Relaxed structures: Fm-3m YSb(100) on R-3m PtCoO2(11-20)

3 cells of YSb(100) on 2 of PtCoO2(11-20), with [001] along [1-10-1]; the film is strained by +3.3% and −2.5% in the plane and +0.1% along its normal. The learned potential PET-MAD placed the film on the substrate, for up to three pairs of terminations. DFT then relaxed up to 6 Å on each side of the interface, with the rest of the substrate held and the rest of the film rigid, and the same atoms of each slab alone.

The interface (18 Co, 36 O, 18 Pt, 12 Sb and 12 Y atoms), relaxed in r2SCAN+rVV10:
96
Lattice="1.6255 5.9398 0 -9.7527 0 0 0 0 35.84" pbc="T T F"
Co -4.877 0.002 6.601
Co 0 0.002 6.601
O -6.427 1.012 6.555
O -1.551 1.012 6.555
O -6.577 4.928 6.558
O -1.701 4.928 6.558
Pt -6.5 2.97 6.727
Pt -1.624 2.97 6.727
O -8.911 0.983 7.917
O -4.034 0.983 7.917
Pt -8.938 2.97 7.903
Pt -4.062 2.97 7.903
O -4.092 4.956 7.918
O 0.785 4.956 7.918
Co -5.689 5.939 7.862
Co -0.813 5.939 7.862
Co -4.876 0 9.327
Co 0 0 9.327
O -6.5 0.965 9.329
O -1.624 0.965 9.329
O -6.503 4.975 9.33
O -1.626 4.975 9.33
Pt -6.5 2.97 9.387
Pt -1.624 2.97 9.387
Co -7.315 0 10.722
Co -2.438 0 10.722
O -8.94 0.964 10.727
O -4.063 0.964 10.727
O -4.063 4.976 10.727
O 0.814 4.976 10.727
Pt -4.063 2.97 10.751
Pt 0.813 2.97 10.751
Co -4.876 0 12.126
Co 0 0 12.126
O -6.502 0.971 12.126
O -1.625 0.971 12.126
Pt -6.502 2.97 12.126
Pt -1.625 2.97 12.126
O -6.502 4.969 12.126
O -1.625 4.969 12.126
Co -2.437 0.006 13.537
O -8.942 0.967 13.537
O -4.062 0.972 13.527
Pt -4.061 2.974 13.523
Pt 0.806 2.968 13.536
O -4.063 4.972 13.536
O 0.809 4.969 13.532
Co -5.69 5.936 13.534
O -1.611 0.981 14.936
Pt -6.523 2.955 14.913
Pt -1.593 2.984 14.936
O -6.512 4.952 14.913
Co 1.621 5.932 14.944
Co -4.871 0.013 14.956
O -6.514 0.958 14.953
O -1.614 4.989 14.951
O -4.046 1.024 16.298
Pt -4.036 2.992 16.251
O 0.797 4.962 16.346
Co -5.712 5.889 16.347
Co -2.437 0.042 16.363
O -8.947 0.945 16.357
Pt -8.934 2.956 16.356
O -4.044 4.979 16.367
Pt -6.587 2.854 17.725
Pt -1.567 3.025 17.719
O -6.543 4.857 17.691
O -6.633 0.841 17.817
O -1.596 0.998 17.781
O -1.643 5.05 17.759
Co -8.128 5.888 17.815
Co -4.923 0.061 17.864
Y -5.209 5.085 19.431
Y -8.919 2.704 19.479
Y -2.686 0.172 19.593
Sb -5.174 1.969 19.828
Sb -2.548 3.283 20.128
Sb -7.997 5.673 20.26
Sb -8.774 2.536 22.915
Sb -2.854 0.519 23.041
Y -5.798 1.56 23.043
Sb -4.969 4.54 22.962
Y -1.989 3.503 23.124
Y -7.975 5.493 23.157
Sb -5.812 1.547 26.115
Sb -2.019 3.527 26.115
Sb -7.979 5.507 26.115
Y -2.831 0.555 26.189
Y -8.791 2.535 26.189
Y -4.998 4.514 26.189
Y -5.815 1.545 29.101
Y -2.022 3.525 29.101
Y -7.982 5.505 29.101
Sb -2.832 0.555 29.349
Sb -8.792 2.535 29.349
Sb -4.999 4.515 29.349

The strained slab of Fm-3m YSb(100) alone (12 Sb and 12 Y atoms), relaxed in r2SCAN+rVV10:
24
Lattice="1.6255 5.9398 0 -9.7527 0 0 0 0 23.04" pbc="T T F"
Sb -5.795 1.555 6.781
Sb -2.003 3.535 6.781
Sb -7.963 5.515 6.781
Y -2.816 0.565 7.014
Y -8.776 2.545 7.014
Y -4.983 4.525 7.014
Y -5.797 1.554 9.93
Y -2.004 3.534 9.93
Y -7.964 5.514 9.93
Sb -2.817 0.564 10.017
Sb -8.777 2.544 10.017
Sb -4.984 4.524 10.017
Sb -5.8 1.553 13.025
Sb -2.007 3.533 13.025
Sb -7.967 5.513 13.025
Y -2.819 0.561 13.1
Y -8.779 2.541 13.1
Y -4.987 4.521 13.1
Y -5.804 1.551 16.011
Y -2.011 3.531 16.011
Y -7.971 5.511 16.011
Sb -2.82 0.561 16.259
Sb -8.78 2.541 16.259
Sb -4.988 4.521 16.259
